Relaxed point defects in HgCdSe2 (P-4m2)

Each is one defect in a periodic cell, named by the atoms that it adds and removes. Nearby atoms may have rearranged, and its site needn't be the most stable one. Unless it was free, the lattice is the bulk crystal's, which may come from another functional.

One interstitial B atom (BCd12Hg12Se24, charge +3), loosely relaxed in r2SCAN+rVV10:
49
Lattice="-4.3355 -8.671 -6.1054 4.3355 -8.671 6.1054 -8.671 4.3355 6.1054" pbc="T T T"
Se -4.271 -6.916 -4.48
B -3.727 -8.631 -3.631
Cd -6.524 -6.541 -2.96
Se -2.562 -8.614 -2.028
Se -6.575 -4.33 -1.557
Se -6.779 -8.677 -1.478
Se -2.232 -13.188 -1.391
Se -2.31 -4.133 -1.404
Hg -4.617 -8.657 -0.065
Hg -4.592 -4.392 0.12
Hg -8.612 -4.333 0.178
Hg -8.772 -8.741 0.344
Se -0.022 -10.981 1.549
Se -4.262 -10.764 1.477
Se -4.251 -6.572 1.511
Se 0.007 -6.437 1.512
Se -4.292 -2.241 1.617
Se -8.59 -2.121 1.625
Se 0.127 -1.686 1.619
Se -8.606 -6.499 1.682
Cd -6.423 -10.851 2.968
Cd -10.744 -1.744 3.021
Cd -2.192 -10.819 3.084
Cd -10.749 -6.829 3.122
Cd -6.364 -6.599 3.063
Cd -2.14 -6.553 3.056
Cd -6.421 -2.078 3.133
Cd -2.133 -2.099 3.092
Se -6.309 -12.976 4.545
Se 1.894 -8.691 4.495
Se -6.526 -4.36 4.482
Se -2.06 -4.332 4.455
Se -6.3 -8.761 4.577
Se -2.107 -8.677 4.565
Se -6.401 0.098 4.623
Hg -8.557 -8.387 5.68
Hg -8.677 -0.318 5.692
Hg -4.261 -4.354 5.869
Hg -4.159 -8.627 6.222
Hg -0.137 -8.738 6.317
Hg -0.164 -4.328 6.269
Hg -8.197 -4.392 6.463
Se -4.281 -6.406 7.621
Se 0.045 -6.514 7.679
Se -4.307 -2.348 7.679
Cd -6.439 -6.491 9.075
Cd -2.135 -6.468 9.132
Cd -6.474 -2.186 9.125
Hg -4.392 -4.31 11.373

One interstitial B atom (BCd12Hg12Se24, charge +1), loosely relaxed in r2SCAN+rVV10:
49
Lattice="-4.3355 -8.671 -6.1054 4.3355 -8.671 6.1054 -8.671 4.3355 6.1054" pbc="T T T"
B -3.545 -8.606 -4.603
Se -4.336 -6.812 -4.442
Cd -2.067 -10.948 -2.899
Cd -2.091 -6.244 -2.925
Cd -6.496 -6.463 -2.845
Se -2.229 -13.132 -1.464
Se -2.035 -8.598 -1.537
Se -6.542 -8.646 -1.372
Se -2.369 -4.163 -1.352
Se -6.941 -4.386 -1.317
Hg -4.223 -8.571 -0.112
Hg -4.789 -4.479 0.044
Hg -4.426 -13.004 0.183
Hg -0.024 -8.757 0.183
Hg -8.671 -8.58 0.249
Hg -10.1 -4.24 0.944
Se -4.125 -10.747 1.466
Se 0.025 -6.418 1.513
Se 0.004 -11.023 1.582
Se -4.275 -6.535 1.622
Se -4.295 -2.333 1.65
Se 0.061 -1.753 1.604
Se -8.585 -6.422 1.673
Se -8.58 -2.075 1.675
Cd -6.337 -10.735 2.824
Cd -6.415 -6.501 3.146
Cd -2.1 -6.443 3.08
Cd -2.126 -2.008 3.103
Cd -2.127 -11.078 3.184
Cd -6.433 -2.191 3.185
Se -6.058 -12.99 4.234
Se -2.023 -8.712 4.452
Se 2 -8.708 4.508
Se -2.058 -4.256 4.533
Se -6.31 -8.75 4.564
Se -6.393 0.07 4.609
Se -6.531 -4.359 4.682
Hg -8.576 -8.475 5.75
Hg -8.688 -0.23 5.736
Hg -4.253 -4.339 6.001
Hg -4.089 -8.753 6.103
Hg -0.214 -8.864 6.347
Se 0.174 -6.597 7.607
Se -4.256 -6.507 7.589
Se -4.29 -2.22 7.658
Cd -2.038 -6.596 8.988
Cd -6.428 -6.552 9.07
Cd -6.488 -2.183 9.092
Hg -4.185 -4.357 10.729

One interstitial B atom (BCd12Hg12Se24, charge +2, atomic moments summing to 0.6 μB), loosely relaxed in r2SCAN+rVV10:
49
Lattice="-4.3355 -8.671 -6.1054 4.3355 -8.671 6.1054 -8.671 4.3355 6.1054" pbc="T T T"
B -3.564 -8.592 -4.55
Se -4.222 -6.797 -4.464
Cd -6.471 -6.471 -2.86
Cd -2.045 -10.955 -2.822
Cd -2.056 -6.274 -2.827
Se -2.243 -13.155 -1.455
Se -2.035 -8.621 -1.513
Se -6.5 -8.64 -1.393
Se -6.885 -4.385 -1.353
Se -2.333 -4.137 -1.37
Hg -4.215 -8.633 -0.051
Hg -4.726 -4.462 0.021
Hg -4.443 -12.991 0.154
Hg -8.683 -8.652 0.156
Hg 0.016 -8.736 0.174
Hg -9.904 -4.27 0.904
Se -4.171 -10.788 1.516
Se 0.008 -6.437 1.526
Se -0.01 -10.983 1.58
Se -4.279 -6.532 1.584
Se -4.267 -2.301 1.602
Se 0.148 -1.732 1.596
Se -8.643 -6.499 1.661
Se -8.63 -2.066 1.676
Cd -6.365 -10.736 2.904
Cd -6.417 -6.467 3.094
Cd -2.127 -6.473 3.077
Cd -6.412 -2.254 3.126
Cd -2.136 -2.007 3.104
Cd -2.131 -11.038 3.187
Se -6.189 -12.993 4.373
Se 1.897 -8.701 4.447
Se -2.074 -8.707 4.489
Se -2.053 -4.262 4.493
Se -6.362 -8.695 4.551
Se -6.403 0.003 4.56
Se -6.506 -4.37 4.668
Hg -8.613 -8.385 5.741
Hg -8.682 -0.327 5.713
Hg -4.227 -4.341 5.995
Hg -4.174 -8.689 6.093
Hg -0.214 -8.794 6.344
Se -4.222 -6.489 7.613
Se 0.173 -6.549 7.636
Se -4.267 -2.228 7.655
Cd -6.424 -6.553 9.028
Cd -2.023 -6.595 9.048
Cd -6.473 -2.166 9.059
Hg -4.318 -4.342 10.805
